Relaxed surfaces of GdInO3 (P63cm)

Miller indices refer to the conventional cell with roughly a = 6.3 Å, c = 12.3 Å. A slab's termination, or an adsorbate's site, needn't be the most stable one. Unless it was free, the lattice is the bulk crystal's, which may come from another functional.

A (11-20) slab with OH added as an adsorbate (18 Gd, 1 H, 18 In and 55 O atoms, net moment 42.6 μB), relaxed in r2SCAN with the first 51 atoms held:
92
Lattice="11.0121 0 0 0 12.3444 0 0 0 24.1986" pbc="T T F"
O 0 1.415 6.507
O 3.541 5.295 6.641
O 7.471 5.295 6.641
O 3.784 1.283 6.694
O 7.228 1.283 6.694
In 3.669 3.294 6.835
In 7.343 3.294 6.835
In 0 3.42 6.826
O 0 5.42 6.784
Gd 5.506 0.047 7.712
Gd 1.803 0.569 7.736
Gd 9.209 0.569 7.736
Gd 1.863 6.566 7.728
Gd 9.149 6.566 7.728
O 1.84 8.959 7.66
O 9.173 8.959 7.66
O 5.506 10.05 7.701
Gd 5.506 6.011 7.778
O 1.828 3.047 7.873
O 9.184 3.047 7.873
O 5.506 3.608 7.884
O 0 11.601 8.434
In 0 9.46 8.515
In 3.665 9.498 8.529
In 7.347 9.498 8.529
O 3.886 7.344 8.619
O 7.126 7.344 8.619
O 3.443 11.63 8.768
O 7.569 11.63 8.768
O 0 7.301 8.919
O 5.506 1.206 9.64
O 1.998 5.419 9.727
O 9.014 5.419 9.727
O 1.672 1.236 9.891
O 9.34 1.236 9.891
In 1.835 3.342 9.976
In 5.506 3.303 9.99
In 9.178 3.342 9.976
O 5.506 5.39 10.005
O 3.664 9.165 10.715
O 7.348 9.165 10.715
O 0 9.876 10.7
Gd 3.664 6.609 10.845
Gd 7.348 6.609 10.845
Gd 0 12.311 10.839
Gd 3.664 0.437 10.854
Gd 7.348 0.437 10.854
Gd 0 6.139 10.86
O 3.664 2.993 10.984
O 7.348 2.993 10.984
O 0 3.704 10.998
In 5.506 9.479 11.693
O 5.506 11.587 11.661
O 1.668 7.417 11.812
O 9.344 7.418 11.813
In 1.849 9.518 11.779
In 9.163 9.518 11.779
O 5.506 7.361 12.036
O 1.989 11.6 11.967
O 9.023 11.6 11.968
O -0.001 1.141 12.771
O 3.424 5.43 12.894
O 7.588 5.43 12.894
O 3.89 1.18 13.071
O 7.122 1.18 13.071
In 0 3.293 13.18
In 3.662 3.329 13.16
In 7.351 3.328 13.16
O 0 5.413 13.259
O 5.507 9.799 13.737
O 1.899 9.232 13.897
O 9.111 9.232 13.898
Gd 5.506 12.168 13.917
Gd 1.875 0.358 13.985
Gd 9.136 0.359 13.985
O 1.842 2.768 14.024
O 9.17 2.769 14.025
O 5.506 3.862 13.981
Gd 5.505 6.218 13.975
Gd 1.823 6.765 13.981
Gd 9.189 6.764 13.98
In 0 9.581 14.842
O -0.001 11.589 14.899
O 3.784 7.378 14.967
O 7.228 7.376 14.966
In 3.836 9.444 15.039
In 7.178 9.443 15.038
O 3.552 11.496 14.986
O 7.458 11.496 14.988
O -0.001 7.576 15.176
O 5.506 9.445 16.484
H 5.502 8.599 16.945

A (11-20) slab with OH added as an adsorbate (18 Gd, 1 H, 18 In and 55 O atoms, net moment 41.1 μB), relaxed in r2SCAN with the first 51 atoms held:
92
Lattice="11.0121 0 0 0 12.3444 0 0 0 24.1986" pbc="T T F"
O 0 1.415 6.507
O 3.541 5.295 6.641
O 7.471 5.295 6.641
O 3.784 1.283 6.694
O 7.228 1.283 6.694
In 3.669 3.294 6.835
In 7.343 3.294 6.835
In 0 3.42 6.826
O 0 5.42 6.784
Gd 5.506 0.047 7.712
Gd 1.803 0.569 7.736
Gd 9.209 0.569 7.736
Gd 1.863 6.566 7.728
Gd 9.149 6.566 7.728
O 1.84 8.959 7.66
O 9.173 8.959 7.66
O 5.506 10.05 7.701
Gd 5.506 6.011 7.778
O 1.828 3.047 7.873
O 9.184 3.047 7.873
O 5.506 3.608 7.884
O 0 11.601 8.434
In 0 9.46 8.515
In 3.665 9.498 8.529
In 7.347 9.498 8.529
O 3.886 7.344 8.619
O 7.126 7.344 8.619
O 3.443 11.63 8.768
O 7.569 11.63 8.768
O 0 7.301 8.919
O 5.506 1.206 9.64
O 1.998 5.419 9.727
O 9.014 5.419 9.727
O 1.672 1.236 9.891
O 9.34 1.236 9.891
In 1.835 3.342 9.976
In 5.506 3.303 9.99
In 9.178 3.342 9.976
O 5.506 5.39 10.005
O 3.664 9.165 10.715
O 7.348 9.165 10.715
O 0 9.876 10.7
Gd 3.664 6.609 10.845
Gd 7.348 6.609 10.845
Gd 0 12.311 10.839
Gd 3.664 0.437 10.854
Gd 7.348 0.437 10.854
Gd 0 6.139 10.86
O 3.664 2.993 10.984
O 7.348 2.993 10.984
O 0 3.704 10.998
In 1.835 9.519 11.71
O 5.508 11.556 11.704
O 1.677 7.389 11.768
O 9.327 7.404 11.823
In 5.494 9.47 11.766
In 9.19 9.51 11.778
O 1.996 11.611 11.953
O 9.007 11.588 11.969
O 5.515 7.368 12.059
O 10.995 1.156 12.755
O 3.435 5.447 12.914
O 7.597 5.438 12.946
O 3.904 1.204 13.06
O 7.122 1.185 13.083
In 3.666 3.333 13.153
In 7.355 3.311 13.169
In 11.011 3.29 13.177
O 11.01 5.42 13.236
O 1.815 9.19 13.752
O 5.52 3.926 13.947
Gd 1.811 6.756 13.942
O 9.257 9.228 13.897
O 5.439 9.749 13.887
Gd 5.481 12.15 13.94
Gd 1.861 0.392 13.966
Gd 9.162 0.353 13.981
O 1.842 2.798 14.026
Gd 5.48 6.284 14.019
Gd 9.235 6.751 13.99
O 9.174 2.788 14.052
In 7.346 9.466 14.833
O 0 11.619 14.849
O 3.765 7.431 14.988
O 7.243 7.449 14.995
O 3.537 11.533 14.98
O 7.461 11.47 15.038
In 3.491 9.485 15.058
In 0.158 9.591 15.051
O 10.996 7.504 15.171
O 1.816 9.514 16.511
H 1.749 8.688 17.002

A (11-20) slab with OH added as an adsorbate (18 Gd, 1 H, 18 In and 55 O atoms, net moment 41 μB), relaxed in r2SCAN with the first 51 atoms held:
92
Lattice="11.0121 0 0 0 12.3444 0 0 0 24.1986" pbc="T T F"
O 0 1.415 6.507
O 3.541 5.295 6.641
O 7.471 5.295 6.641
O 3.784 1.283 6.694
O 7.228 1.283 6.694
In 3.669 3.294 6.835
In 7.343 3.294 6.835
In 0 3.42 6.826
O 0 5.42 6.784
Gd 5.506 0.047 7.712
Gd 1.803 0.569 7.736
Gd 9.209 0.569 7.736
Gd 1.863 6.566 7.728
Gd 9.149 6.566 7.728
O 1.84 8.959 7.66
O 9.173 8.959 7.66
O 5.506 10.05 7.701
Gd 5.506 6.011 7.778
O 1.828 3.047 7.873
O 9.184 3.047 7.873
O 5.506 3.608 7.884
O 0 11.601 8.434
In 0 9.46 8.515
In 3.665 9.498 8.529
In 7.347 9.498 8.529
O 3.886 7.344 8.619
O 7.126 7.344 8.619
O 3.443 11.63 8.768
O 7.569 11.63 8.768
O 0 7.301 8.919
O 5.506 1.206 9.64
O 1.998 5.419 9.727
O 9.014 5.419 9.727
O 1.672 1.236 9.891
O 9.34 1.236 9.891
In 1.835 3.342 9.976
In 5.506 3.303 9.99
In 9.178 3.342 9.976
O 5.506 5.39 10.005
O 3.664 9.165 10.715
O 7.348 9.165 10.715
O 0 9.876 10.7
Gd 3.664 6.609 10.845
Gd 7.348 6.609 10.845
Gd 0 12.311 10.839
Gd 3.664 0.437 10.854
Gd 7.348 0.437 10.854
Gd 0 6.139 10.86
O 3.664 2.993 10.984
O 7.348 2.993 10.984
O 0 3.704 10.998
In 1.834 9.514 11.72
In 5.508 9.475 11.708
In 9.186 9.464 11.737
O 5.517 11.57 11.7
O 1.675 7.412 11.804
O 9.344 7.371 11.845
O 1.986 11.598 11.977
O 9.013 11.561 11.964
O 5.488 7.387 12.063
O 10.975 1.134 12.805
O 7.5 5.444 12.82
O 3.435 5.44 12.928
O 3.891 1.155 13.073
O 7.176 1.189 13.117
In 0.102 3.293 13.151
In 3.68 3.313 13.168
In 7.346 3.356 13.214
O 0.049 5.396 13.247
O 1.83 9.222 13.826
O 9.179 9.258 13.844
O 5.501 9.796 13.812
Gd 5.512 12.191 13.925
Gd 9.148 0.251 13.973
Gd 1.876 0.362 13.987
O 9.261 2.75 13.999
O 5.491 3.851 14.023
Gd 5.507 6.196 13.982
Gd 9.178 6.581 14.045
Gd 1.807 6.741 13.956
O 1.875 2.746 14.066
In 7.334 9.441 14.852
In 3.674 9.459 14.861
In 11.007 9.542 14.876
O 0.017 11.552 14.923
O 3.784 7.45 15.003
O 7.203 7.443 14.985
O 7.459 11.445 15.078
O 3.549 11.465 15.06
O 8.525 4.552 15.157
O 11.005 7.54 15.188
H 8.885 4.103 15.929

A (11-20) slab with CO added as an adsorbate (1 C, 18 Gd, 18 In and 55 O atoms, net moment 42 μB), relaxed in r2SCAN with the first 51 atoms held:
92
Lattice="11.0121 0 0 0 12.3444 0 0 0 24.1986" pbc="T T F"
O 0 1.415 6.507
O 3.541 5.295 6.641
O 7.471 5.295 6.641
O 3.784 1.283 6.694
O 7.228 1.283 6.694
In 3.669 3.294 6.835
In 7.343 3.294 6.835
In 0 3.42 6.826
O 0 5.42 6.784
Gd 5.506 0.047 7.712
Gd 1.803 0.569 7.736
Gd 9.209 0.569 7.736
Gd 1.863 6.566 7.728
Gd 9.149 6.566 7.728
O 1.84 8.959 7.66
O 9.173 8.959 7.66
O 5.506 10.05 7.701
Gd 5.506 6.011 7.778
O 1.828 3.047 7.873
O 9.184 3.047 7.873
O 5.506 3.608 7.884
O 0 11.601 8.434
In 0 9.46 8.515
In 3.665 9.498 8.529
In 7.347 9.498 8.529
O 3.886 7.344 8.619
O 7.126 7.344 8.619
O 3.443 11.63 8.768
O 7.569 11.63 8.768
O 0 7.301 8.919
O 5.506 1.206 9.64
O 1.998 5.419 9.727
O 9.014 5.419 9.727
O 1.672 1.236 9.891
O 9.34 1.236 9.891
In 1.835 3.342 9.976
In 5.506 3.303 9.99
In 9.178 3.342 9.976
O 5.506 5.39 10.005
O 3.664 9.165 10.715
O 7.348 9.165 10.715
O 0 9.876 10.7
Gd 3.664 6.609 10.845
Gd 7.348 6.609 10.845
Gd 0 12.311 10.839
Gd 3.664 0.437 10.854
Gd 7.348 0.437 10.854
Gd 0 6.139 10.86
O 3.664 2.993 10.984
O 7.348 2.993 10.984
O 0 3.704 10.998
In 9.179 9.518 11.722
O 5.516 11.556 11.713
O 1.665 7.42 11.825
O 9.339 7.413 11.808
In 1.86 9.521 11.782
In 5.486 9.469 11.765
O 1.984 11.605 11.993
O 9.015 11.599 11.971
O 5.511 7.379 12.074
O 10.992 1.162 12.76
O 3.447 5.422 12.858
O 7.597 5.438 12.922
O 3.863 1.152 13.067
O 7.122 1.163 13.074
In 3.665 3.317 13.149
In 7.361 3.32 13.162
In 10.973 3.317 13.173
O 10.994 5.433 13.257
O 9.197 9.248 13.839
Gd 1.794 0.502 13.933
O 1.987 9.233 13.904
O 5.369 9.824 13.903
Gd 5.528 12.223 13.911
Gd 9.148 0.375 13.974
O 1.817 2.828 13.996
O 5.509 3.827 13.978
Gd 5.513 6.15 13.972
Gd 1.818 6.694 13.957
Gd 9.211 6.77 13.961
O 9.164 2.765 14.051
In 7.31 9.478 14.832
In 0.078 9.594 14.843
O 0.037 11.598 14.859
O 3.793 7.177 15.034
O 7.203 7.471 14.956
O 7.46 11.475 15.026
O 0.029 7.592 15.145
In 3.739 9.181 15.215
O 3.573 12.01 15.418
C 3.384 11.076 16.32
O 2.973 11.21 17.44

A (11-20) slab with CO added as an adsorbate (1 C, 18 Gd, 18 In and 55 O atoms, net moment 42 μB), relaxed in r2SCAN with the first 51 atoms held:
92
Lattice="11.0121 0 0 0 12.3444 0 0 0 24.1986" pbc="T T F"
O 0 1.415 6.507
O 3.541 5.295 6.641
O 7.471 5.295 6.641
O 3.784 1.283 6.694
O 7.228 1.283 6.694
In 3.669 3.294 6.835
In 7.343 3.294 6.835
In 0 3.42 6.826
O 0 5.42 6.784
Gd 5.506 0.047 7.712
Gd 1.803 0.569 7.736
Gd 9.209 0.569 7.736
Gd 1.863 6.566 7.728
Gd 9.149 6.566 7.728
O 1.84 8.959 7.66
O 9.173 8.959 7.66
O 5.506 10.05 7.701
Gd 5.506 6.011 7.778
O 1.828 3.047 7.873
O 9.184 3.047 7.873
O 5.506 3.608 7.884
O 0 11.601 8.434
In 0 9.46 8.515
In 3.665 9.498 8.529
In 7.347 9.498 8.529
O 3.886 7.344 8.619
O 7.126 7.344 8.619
O 3.443 11.63 8.768
O 7.569 11.63 8.768
O 0 7.301 8.919
O 5.506 1.206 9.64
O 1.998 5.419 9.727
O 9.014 5.419 9.727
O 1.672 1.236 9.891
O 9.34 1.236 9.891
In 1.835 3.342 9.976
In 5.506 3.303 9.99
In 9.178 3.342 9.976
O 5.506 5.39 10.005
O 3.664 9.165 10.715
O 7.348 9.165 10.715
O 0 9.876 10.7
Gd 3.664 6.609 10.845
Gd 7.348 6.609 10.845
Gd 0 12.311 10.839
Gd 3.664 0.437 10.854
Gd 7.348 0.437 10.854
Gd 0 6.139 10.86
O 3.664 2.993 10.984
O 7.348 2.993 10.984
O 0 3.704 10.998
In 9.193 9.428 11.727
In 1.837 9.522 11.721
In 5.509 9.482 11.706
O 5.523 11.58 11.723
O 1.684 7.426 11.776
O 9.002 11.528 11.821
O 9.332 7.343 11.958
O 5.479 7.395 12.045
O 1.966 11.612 11.989
O 7.391 5.439 12.8
O 10.839 1.114 12.899
O 3.464 5.441 12.925
O 3.906 1.157 13.082
O 7.313 1.15 13.192
In 3.661 3.307 13.173
In 7.334 3.295 13.171
In 11.006 3.253 13.174
O 0.197 5.4 13.151
O 1.845 9.193 13.826
O 9.189 9.712 13.833
O 5.522 9.759 13.811
Gd 5.499 6.191 13.949
Gd 1.821 6.742 13.925
Gd 1.861 0.366 14.003
O 1.832 2.728 14.019
O 5.496 3.82 14.031
Gd 9.21 6.2 13.987
Gd 5.523 12.178 13.956
Gd 9.154 12.219 13.98
O 9.174 3.74 14.074
O 7.343 7.349 14.921
In 7.35 9.35 14.855
In 0.009 9.475 14.878
In 3.688 9.456 14.862
O 3.809 7.45 15.021
O 0.126 11.487 15.002
O 3.566 11.461 15.042
O 10.897 7.476 15.072
O 7.354 11.357 15.183
C 9.246 1.808 16.029
O 9.258 2.442 16.96

A (11-20) slab with CO added as an adsorbate (1 C, 18 Gd, 18 In and 55 O atoms, net moment 42 μB), relaxed in HSE06+D4 with the first 51 atoms held:
92
Lattice="11.0121 0 0 0 12.3444 0 0 0 24.1986" pbc="T T F"
O 0 1.415 6.507
O 3.541 5.295 6.641
O 7.471 5.295 6.641
O 3.784 1.283 6.694
O 7.228 1.283 6.694
In 3.669 3.294 6.835
In 7.343 3.294 6.835
In 0 3.42 6.826
O 0 5.42 6.784
Gd 5.506 0.047 7.712
Gd 1.803 0.569 7.736
Gd 9.209 0.569 7.736
Gd 1.863 6.566 7.728
Gd 9.149 6.566 7.728
O 1.84 8.959 7.66
O 9.173 8.959 7.66
O 5.506 10.05 7.701
Gd 5.506 6.011 7.778
O 1.828 3.047 7.873
O 9.184 3.047 7.873
O 5.506 3.608 7.884
O 0 11.601 8.434
In 0 9.46 8.515
In 3.665 9.498 8.529
In 7.347 9.498 8.529
O 3.886 7.344 8.619
O 7.126 7.344 8.619
O 3.443 11.63 8.768
O 7.569 11.63 8.768
O 0 7.301 8.919
O 5.506 1.206 9.64
O 1.998 5.419 9.727
O 9.014 5.419 9.727
O 1.672 1.236 9.891
O 9.34 1.236 9.891
In 1.835 3.342 9.976
In 5.506 3.303 9.99
In 9.178 3.342 9.976
O 5.506 5.39 10.005
O 3.664 9.165 10.715
O 7.348 9.165 10.715
O 0 9.876 10.7
Gd 3.664 6.609 10.845
Gd 7.348 6.609 10.845
Gd 0 12.311 10.839
Gd 3.664 0.437 10.854
Gd 7.348 0.437 10.854
Gd 0 6.139 10.86
O 3.664 2.993 10.984
O 7.348 2.993 10.984
O 0 3.704 10.998
In 5.486 9.471 11.736
In 9.18 9.518 11.696
O 5.516 11.552 11.694
O 1.665 7.422 11.806
O 9.338 7.415 11.787
In 1.86 9.521 11.754
O 1.984 11.6 11.976
O 9.016 11.594 11.951
O 5.51 7.385 12.054
O 10.992 1.161 12.744
O 3.446 5.42 12.84
O 7.596 5.438 12.903
O 3.863 1.152 13.047
O 7.123 1.164 13.057
In 3.665 3.318 13.127
In 7.361 3.322 13.14
In 10.975 3.317 13.151
O 10.994 5.432 13.237
O 9.198 9.249 13.797
Gd 9.148 0.375 13.938
Gd 1.796 0.504 13.902
O 5.51 3.83 13.931
Gd 5.514 6.15 13.937
Gd 1.815 6.695 13.923
Gd 9.212 6.774 13.928
O 1.981 9.233 13.86
O 5.375 9.821 13.86
Gd 5.53 12.221 13.88
O 1.818 2.829 13.952
O 9.165 2.77 14.004
In 7.314 9.479 14.776
In 0.075 9.596 14.787
O 0.035 11.588 14.815
O 7.206 7.483 14.911
O 3.793 7.188 14.987
O 7.46 11.463 14.981
O 0.028 7.606 15.098
In 3.738 9.182 15.136
O 3.577 11.997 15.364
C 3.405 11.05 16.25
O 3.018 11.179 17.376

A (11-20) slab (24 Gd, 24 In and 72 O atoms, net moment 56 μB), relaxed in r2SCAN+rVV10:
120
Lattice="10.9756 0 0 0 12.3169 0 0 0 27.3453" pbc="T T F"
O 0 1.397 7.746
O 3.77 1.275 7.931
O 7.205 1.275 7.931
O 3.529 5.288 7.879
O 7.446 5.288 7.879
In 0 3.406 8.046
O 0 5.405 8.028
In 3.656 3.286 8.051
In 7.32 3.286 8.051
O 1.836 8.951 8.926
O 9.14 8.951 8.926
Gd 5.488 0.046 8.953
Gd 1.795 0.563 8.986
Gd 9.181 0.563 8.986
Gd 5.488 6.001 9.022
Gd 1.862 6.559 8.971
Gd 9.114 6.559 8.971
O 5.488 10.033 8.964
O 1.823 3.031 9.09
O 9.152 3.031 9.09
O 5.488 3.596 9.097
O 0 11.577 9.725
In 0 9.436 9.795
In 3.655 9.485 9.808
In 7.321 9.485 9.808
O 3.883 7.339 9.869
O 7.093 7.339 9.869
O 3.424 11.61 10.012
O 7.551 11.61 10.012
O 0 7.282 10.144
O 5.488 1.187 10.88
O 2.011 5.415 10.958
O 8.964 5.415 10.958
O 1.657 1.234 11.14
O 9.319 1.234 11.14
In 1.836 3.343 11.173
In 5.488 3.284 11.183
In 9.14 3.343 11.173
O 5.488 5.372 11.243
O 3.657 9.18 11.991
O 7.318 9.18 11.991
O 0 9.811 11.975
Gd 3.642 0.381 12.091
Gd 7.334 0.381 12.091
Gd 0 6.164 12.09
Gd 3.671 6.637 12.082
Gd 7.304 6.637 12.082
Gd 0 12.25 12.082
O 3.655 2.965 12.177
O 7.321 2.965 12.177
O 0 3.716 12.171
O 5.488 11.559 12.939
In 1.825 9.461 13.037
In 5.488 9.49 13.039
In 9.151 9.461 13.037
O 1.694 7.369 13.054
O 9.282 7.369 13.054
O 1.962 11.534 13.239
O 9.014 11.534 13.239
O 5.488 7.407 13.335
O 0 1.248 14.011
O 3.526 5.375 14.106
O 7.449 5.375 14.106
O 3.794 1.211 14.291
O 7.182 1.211 14.291
In 0 3.331 14.306
In 3.663 3.302 14.308
In 7.313 3.302 14.308
O 0 5.401 14.406
O 1.833 9.123 15.168
O 9.143 9.123 15.168
O 5.488 9.874 15.174
Gd 5.488 0.005 15.255
Gd 1.817 0.479 15.263
Gd 9.159 0.479 15.263
Gd 5.488 6.091 15.263
Gd 1.846 6.539 15.255
Gd 9.13 6.539 15.255
O 1.831 3.021 15.354
O 9.145 3.021 15.354
O 5.488 3.653 15.37
O 0 11.53 16.103
O 3.831 7.393 16.205
O 7.144 7.393 16.205
In 0 9.442 16.162
In 3.652 9.501 16.173
In 7.323 9.501 16.173
O 3.476 11.573 16.387
O 7.499 11.573 16.387
O 0 7.346 16.465
O 5.488 1.124 17.201
O 2.064 5.451 17.334
O 8.912 5.451 17.334
O 1.605 1.18 17.476
O 9.371 1.18 17.476
In 1.833 3.326 17.537
In 9.143 3.326 17.537
In 5.488 3.278 17.551
O 5.488 5.418 17.621
O 0 9.755 18.248
O 3.664 9.19 18.255
O 7.311 9.19 18.255
Gd 0 12.16 18.323
Gd 3.626 0.401 18.374
Gd 7.35 0.401 18.374
O 3.652 2.793 18.42
O 7.324 2.793 18.42
O 0 3.875 18.381
Gd 0 6.204 18.392
Gd 3.693 6.722 18.359
Gd 7.283 6.722 18.359
In 1.832 9.445 19.295
In 9.143 9.445 19.295
In 5.488 9.565 19.299
O 5.488 11.563 19.318
O 1.717 7.434 19.414
O 9.258 7.434 19.414
O 1.959 11.447 19.466
O 9.017 11.447 19.466
O 5.488 7.555 19.599

A (21-30) slab (30 Gd, 30 In and 90 O atoms, net moment 70 μB), relaxed in r2SCAN+rVV10 with the first 61 atoms held:
150
Lattice="12.3169 0 0 0 16.7654 0 0 0 26.6719" pbc="T T F"
O 11.548 8.153 11.264
O 1.224 13.441 11.32
O 7.382 4.522 11.783
O 5.389 9.81 11.838
In 9.474 4.39 11.898
In 3.316 9.979 11.897
Gd 0.428 15.568 11.897
O 2.997 15.568 11.897
Gd 6.587 15.568 11.897
O 9.155 15.568 11.897
O 11.548 4.255 12.015
O 1.224 10.144 11.954
O 11.548 0.764 12.412
O 1.224 6.354 12.418
In 9.474 0.798 12.588
In 3.316 6.387 12.589
O 3.676 11.975 12.589
Gd 6.135 11.975 12.589
O 9.835 11.975 12.589
Gd 12.294 11.975 12.589
O 7.382 0.831 12.759
O 5.389 6.421 12.765
O 5.389 2.93 13.162
O 7.382 13.807 13.223
In 3.316 2.795 13.279
Gd 0.428 8.383 13.28
O 2.997 8.383 13.28
Gd 6.587 8.383 13.28
O 9.155 8.383 13.28
In 9.474 13.972 13.28
O 11.548 14.141 13.339
O 1.224 2.663 13.394
O 7.382 10.51 13.857
O 5.389 15.798 13.913
Gd 0.428 4.79 13.971
O 2.997 4.79 13.971
Gd 6.587 4.79 13.971
O 9.155 4.79 13.971
In 9.474 10.378 13.972
In 3.316 15.966 13.971
O 1.224 16.131 14.028
O 11.548 10.243 14.089
O 11.548 6.752 14.486
O 1.224 12.342 14.492
O 3.676 1.198 14.663
Gd 6.135 1.198 14.663
O 9.835 1.198 14.663
Gd 12.294 1.198 14.663
In 9.474 6.786 14.662
In 3.316 12.375 14.664
O 7.382 6.819 14.834
O 5.389 12.408 14.839
O 5.389 8.918 15.237
O 7.382 3.029 15.297
In 9.474 3.194 15.354
O 11.548 3.363 15.413
In 3.316 8.783 15.353
Gd 0.428 14.37 15.354
O 2.997 14.37 15.354
Gd 6.587 14.37 15.354
O 9.155 14.37 15.354
O 5.314 14.638 7.783
O 1.25 14.942 7.796
In 3.295 14.924 7.931
O 1.35 11.152 8.321
O 3.729 0.118 8.495
O 9.902 16.538 8.455
In 3.374 11.228 8.561
O 5.374 11.191 8.589
Gd 12.189 16.618 8.588
Gd 6.054 16.734 8.608
O 7.431 1.699 9.007
O 5.286 7.709 9.109
In 9.446 1.678 9.206
O 11.457 1.964 9.219
O 1.241 7.495 9.217
In 3.267 7.606 9.243
Gd 0.564 13.132 9.188
O 8.934 13.113 9.182
O 3.01 13.225 9.224
Gd 6.532 13.172 9.166
O 7.295 15.32 9.713
In 9.431 15.018 9.789
O 5.266 3.86 9.895
O 1.273 4.208 9.89
Gd 6.559 9.546 9.879
Gd 0.499 9.602 9.881
O 2.984 9.605 9.882
O 8.963 9.56 9.888
O 11.582 14.925 9.937
In 3.263 3.992 9.973
O 1.171 0.317 10.31
O 11.565 11.531 10.286
In 9.424 11.516 10.443
In 3.289 0.411 10.503
O 3.643 6.01 10.578
Gd 6.036 5.985 10.592
O 9.939 5.978 10.591
Gd 12.3 6.001 10.556
O 5.397 0.441 10.706
O 7.265 11.581 10.691
Gd 0.373 2.421 11.131
Gd 6.61 2.43 11.143
In 9.444 7.938 11.126
O 5.407 13.707 11.081
O 2.923 2.329 11.245
O 9.128 2.385 11.216
O 7.309 7.747 11.158
In 3.336 13.59 11.275
O 1.167 8.585 15.474
O 2.855 10.747 15.926
O 7.376 16.509 15.895
O 5.452 4.962 16.044
Gd 0.435 10.741 15.999
O 9.101 10.723 15.979
Gd 6.646 10.783 15.984
In 3.313 5.226 16.115
O 1.156 5.409 16.101
In 9.502 16.333 16.056
O 11.591 16.25 16.182
O 1.154 1.596 16.535
O 11.481 12.651 16.455
O 3.817 7.172 16.628
In 9.496 12.72 16.621
O 9.792 7.143 16.687
Gd 6.156 7.172 16.696
Gd 12.196 7.18 16.661
In 3.327 1.729 16.786
O 7.479 12.752 16.839
O 5.46 1.66 16.936
In 9.421 9.141 17.319
O 5.341 15.11 17.329
O 9.177 3.521 17.392
Gd 0.387 3.636 17.373
O 2.806 3.638 17.375
Gd 6.717 3.576 17.4
O 7.392 9.03 17.395
O 11.44 9.315 17.39
In 3.322 15.062 17.358
O 1.305 14.75 17.517
Gd 0.54 0.061 17.962
Gd 6.674 0.071 17.966
In 9.454 5.528 18.03
O 2.875 0.201 18.116
O 7.439 5.693 18.051
O 9.041 16.63 18.06
O 11.466 5.439 18.168
O 11.537 1.88 18.648
In 9.511 1.806 18.664
O 7.475 2.003 18.947

A (10-10) slab (12 Gd, 12 In and 36 O atoms, net moment 28 μB), relaxed in r2SCAN+rVV10:
60
Lattice="6.3367 0 0 0 12.3169 0 0 0 24.8372" pbc="T T F"
O 1.82 5.294 7.765
O 4.516 11.453 7.765
O 6.164 2.853 7.854
O 0.173 9.012 7.854
Gd 6.272 0.516 8.013
O 2.145 1.269 7.958
In 1.872 3.285 7.989
Gd 0.065 6.674 8.013
O 4.192 7.428 7.958
In 4.465 9.443 7.989
In 5.229 3.332 9.643
O 5.458 5.437 9.638
Gd 3.178 6.15 9.58
In 1.108 9.49 9.643
O 0.879 11.596 9.638
Gd 3.158 12.308 9.58
O 5.083 1.199 9.737
O 3.147 3.695 9.7
O 1.254 7.358 9.737
O 3.189 9.853 9.7
O 2.199 1.237 11.334
O 4.138 7.396 11.334
O 6.309 3.021 11.473
In 2.093 3.329 11.526
O 0.028 9.18 11.473
In 4.243 9.488 11.526
Gd 6.336 0.429 11.555
Gd 0.001 6.588 11.555
O 2.021 5.399 11.658
O 4.316 11.558 11.658
O 5.19 5.399 13.18
O 1.147 11.558 13.18
Gd 3.168 0.429 13.282
In 5.262 3.329 13.311
Gd 3.169 6.588 13.282
In 1.075 9.488 13.311
O 3.141 3.021 13.364
O 3.196 9.18 13.364
O 5.367 1.237 13.504
O 0.97 7.396 13.504
O 1.914 1.199 15.1
O 6.316 3.695 15.137
O 4.422 7.358 15.1
O 0.021 9.853 15.137
In 2.06 3.332 15.194
O 2.289 5.437 15.199
In 4.277 9.49 15.194
O 4.047 11.596 15.199
Gd 0.01 6.15 15.257
Gd 6.327 12.308 15.257
Gd 3.103 0.516 16.824
In 5.04 3.285 16.848
Gd 3.234 6.674 16.824
In 1.296 9.443 16.848
O 5.313 1.269 16.879
O 1.023 7.428 16.879
O 2.995 2.853 16.983
O 3.341 9.012 16.983
O 4.989 5.294 17.072
O 1.348 11.453 17.072
